Relaxed point defects in TaPd3 (I4/mmm)

Each is one defect in a periodic cell, named by the atoms that it adds and removes. Nearby atoms may have rearranged, and its site needn't be the most stable one. Unless it was free, the lattice is the bulk crystal's, which may come from another functional.

One Ta vacancy (Pd48Ta15), relaxed in LDA:
63
Lattice="7.6882 7.6882 0 0 -7.6882 7.894 15.3765 -15.3765 15.788" pbc="T T T"
Pd 1.905 1.905 0
Ta 3.844 3.844 0
Pd 5.783 5.783 0
Pd 3.845 1.922 1.973
Pd 5.766 3.843 1.973
Pd 0 -3.844 3.947
Pd 3.844 -3.844 3.947
Ta 1.917 -1.917 3.926
Pd 3.844 0 3.947
Ta 5.771 -1.917 3.968
Pd 7.688 0 3.959
Ta 9.605 1.917 3.968
Pd 3.845 -5.766 5.921
Pd 1.922 -3.843 5.921
Pd 5.766 -3.845 5.921
Pd 3.843 -1.922 5.921
Pd 7.688 -1.924 5.894
Pd 5.765 0 5.894
Pd 9.612 0 5.894
Pd 7.688 1.924 5.894
Ta 3.812 -7.688 7.894
Ta 7.688 -7.688 7.894
Pd 5.77 -5.77 7.894
Pd 9.606 -5.77 7.894
Ta 7.688 -3.812 7.894
Ta 11.532 -3.844 7.894
Pd 9.593 -1.905 7.894
Pd 13.458 -1.918 7.894
Pd 3.845 -9.611 9.867
Pd 7.688 -9.609 9.87
Pd 5.767 -7.688 9.87
Pd 9.609 -7.688 9.87
Pd 7.688 -5.767 9.87
Pd 11.531 -5.766 9.867
Pd 9.611 -3.845 9.867
Pd 13.454 -3.843 9.867
Pd 7.688 -11.532 11.841
Pd 11.532 -11.532 11.841
Pd 11.532 -7.688 11.841
Ta 13.459 -5.771 11.82
Ta 9.605 -9.605 11.862
Pd 11.531 -13.454 13.815
Pd 9.611 -11.533 13.815
Pd 13.454 -11.531 13.815
Pd 11.533 -9.611 13.815
Pd 15.376 -9.609 13.812
Pd 13.455 -7.688 13.812
Pd 17.298 -7.688 13.812
Pd 15.376 -5.767 13.812
Ta 11.565 -15.376 15.788
Pd 13.471 -13.471 15.788
Ta 15.376 -11.565 15.788
Pd 17.295 -9.606 15.788
Pd 11.531 -17.299 17.761
Pd 15.376 -17.3 17.788
Pd 13.453 -15.376 17.788
Pd 17.3 -15.376 17.788
Pd 15.376 -13.453 17.788
Pd 17.299 -11.531 17.761
Ta 13.459 -17.293 19.714
Pd 15.376 -15.376 19.723
Ta 17.293 -13.459 19.714
Ta 21.148 -13.459 19.756

One Pd vacancy (Pd47Ta16), relaxed in LDA:
63
Lattice="7.6882 7.6882 0 0 -7.6882 7.894 15.3765 -15.3765 15.788" pbc="T T T"
Ta 3.844 3.844 0
Pd 3.842 1.919 1.974
Pd 5.77 3.846 1.974
Pd 3.844 -3.844 3.947
Ta 5.766 -1.923 3.947
Pd 7.688 0 3.947
Ta 5.766 1.923 3.947
Ta 9.611 1.923 3.947
Pd 0 -5.767 5.921
Pd 5.77 -3.846 5.92
Pd 7.688 -1.922 5.921
Pd 5.767 0 5.921
Pd 9.61 0 5.921
Pd 11.534 1.919 5.92
Ta 3.844 -7.688 7.894
Pd 5.77 -5.77 7.889
Ta 7.688 -3.844 7.894
Ta 11.532 -3.844 7.894
Pd 9.606 -1.918 7.899
Pd 3.842 -9.607 9.868
Pd 7.688 -9.61 9.867
Pd 5.767 -7.688 9.867
Pd 9.61 -7.688 9.867
Pd 7.688 -5.767 9.867
Pd 11.534 -5.77 9.868
Pd 9.607 -3.842 9.868
Pd 13.458 -3.846 9.868
Pd 11.532 -11.532 11.841
Ta 9.611 -9.611 11.841
Ta 13.476 -9.589 11.841
Pd 11.536 -7.688 11.841
Ta 13.476 -5.788 11.841
Ta 17.277 -5.788 11.841
Pd 15.376 -3.848 11.841
Pd 9.607 -11.534 13.814
Pd 13.458 -11.531 13.814
Pd 11.534 -9.607 13.814
Pd 15.376 -9.58 13.775
Pd 13.484 -7.688 13.775
Pd 17.269 -7.688 13.775
Pd 15.376 -5.796 13.775
Pd 19.219 -5.77 13.814
Ta 11.532 -15.376 15.788
Ta 15.376 -15.376 15.808
Pd 9.606 -13.458 15.783
Pd 13.458 -13.458 15.793
Pd 17.295 -13.458 15.793
Ta 15.376 -11.532 15.788
Pd 13.458 -9.606 15.783
Pd 17.295 -9.606 15.783
Pd 21.146 -9.606 15.793
Ta 15.376 -7.688 15.768
Pd 11.534 -17.295 17.762
Pd 15.376 -17.269 17.801
Pd 13.484 -15.376 17.801
Pd 17.269 -15.376 17.801
Pd 15.376 -13.484 17.801
Pd 17.295 -11.534 17.762
Pd 15.376 -19.217 19.735
Ta 17.277 -17.277 19.735
Pd 19.217 -15.376 19.735
Pd 17.295 -19.219 21.708
Pd 19.219 -17.295 21.708
